Relaxed crystal structures

Cd5Se4S (P3m1), relaxed in r2SCAN:
{"group": "P3m1", "cell": {"a": 4.302, "c": 35.052}, "sites": [["Cd", "1a", 0, 0, 0], ["Cd", "1a", 0, 0, 0.1952], ["Cd", "1a", 0, 0, 0.3903], ["Cd", "1a", 0, 0, 0.5935], ["Cd", "1a", 0, 0, 0.7967], ["Cd", "1b", "1/3", "2/3", 0.0935], ["Cd", "1b", "1/3", "2/3", 0.2887], ["Cd", "1b", "1/3", "2/3", 0.4919], ["Cd", "1b", "1/3", "2/3", 0.6951], ["Cd", "1b", "1/3", "2/3", 0.8983], ["Se", "1a", 0, 0, 0.1193], ["Se", "1a", 0, 0, 0.3146], ["Se", "1a", 0, 0, 0.5177], ["Se", "1a", 0, 0, 0.7209], ["Se", "1a", 0, 0, 0.9241], ["Se", "1b", "1/3", "2/3", 0.4161], ["Se", "1b", "1/3", "2/3", 0.6193], ["Se", "1b", "1/3", "2/3", 0.8225], ["S", "1b", "1/3", "2/3", 0.0209], ["S", "1b", "1/3", "2/3", 0.2161]]}

Cd5Se4S (I-4), relaxed in r2SCAN:
{"group": "I-4", "cell": {"a": 9.608, "c": 6.077}, "sites": [["Cd", "8g", 0.195, 0.0968, 0.2406], ["Cd", "2c", 0, 0.5, 0.25], ["Se", "8g", 0.3995, 0.2023, 0.0001], ["S", "2a", 0, 0, 0]]}

Cd5SeS4 (R3m), relaxed in r2SCAN:
{"group": "R3m", "cell": {"a": 4.188, "c": 51.35}, "sites": [["Cd", "3a", 0, 0, 0], ["Cd", "3a", 0, 0, 0.1966], ["Cd", "3a", 0, 0, 0.3988], ["Cd", "3a", 0, 0, 0.5955], ["Cd", "3a", 0, 0, 0.7977], ["Se", "3a", 0, 0, 0.6471], ["S", "3a", 0, 0, 0.0494], ["S", "3a", 0, 0, 0.2462], ["S", "3a", 0, 0, 0.4483], ["S", "3a", 0, 0, 0.8472]]}

Cd5SeS4 (Cmc21), relaxed in r2SCAN:
{"group": "Cmc2_1", "cell": {"a": 20.993, "b": 7.265, "c": 6.82}, "sites": [["Cd", "4a", 0, 0.3215, 0.993], ["Cd", "8b", 0.2, 0.3359, 0.0105], ["Cd", "8b", 0.3959, 0.3364, 0.0097], ["Se", "4a", 0, 0.3296, 0.3817], ["S", "8b", 0.2017, 0.3342, 0.3847], ["S", "8b", 0.3976, 0.3343, 0.3832]]}
